Relaxed surfaces of CeLi2P2 (P-3m1)

Miller indices refer to the conventional cell with roughly a = 4.2 Å, c = 6.8 Å. A slab's termination, or an adsorbate's site, needn't be the most stable one. Unless it was free, the lattice is the bulk crystal's, which may come from another functional.

A (0001) slab (2 Ce, 4 Li and 4 P atoms), relaxed in r2SCAN+rVV10:
10
Lattice="4.1385 0 0 -2.0693 3.5841 0 0 0 27.2439" pbc="T T F"
Li 2.069 1.195 7.882
P 0 2.389 8.758
Ce 0 0 10.307
P 2.069 1.195 11.842
Li 0 2.389 12.817
Li 2.069 1.195 14.427
P 0 2.389 15.401
Ce 0 0 16.937
P 2.069 1.195 18.485
Li 0 2.389 19.362
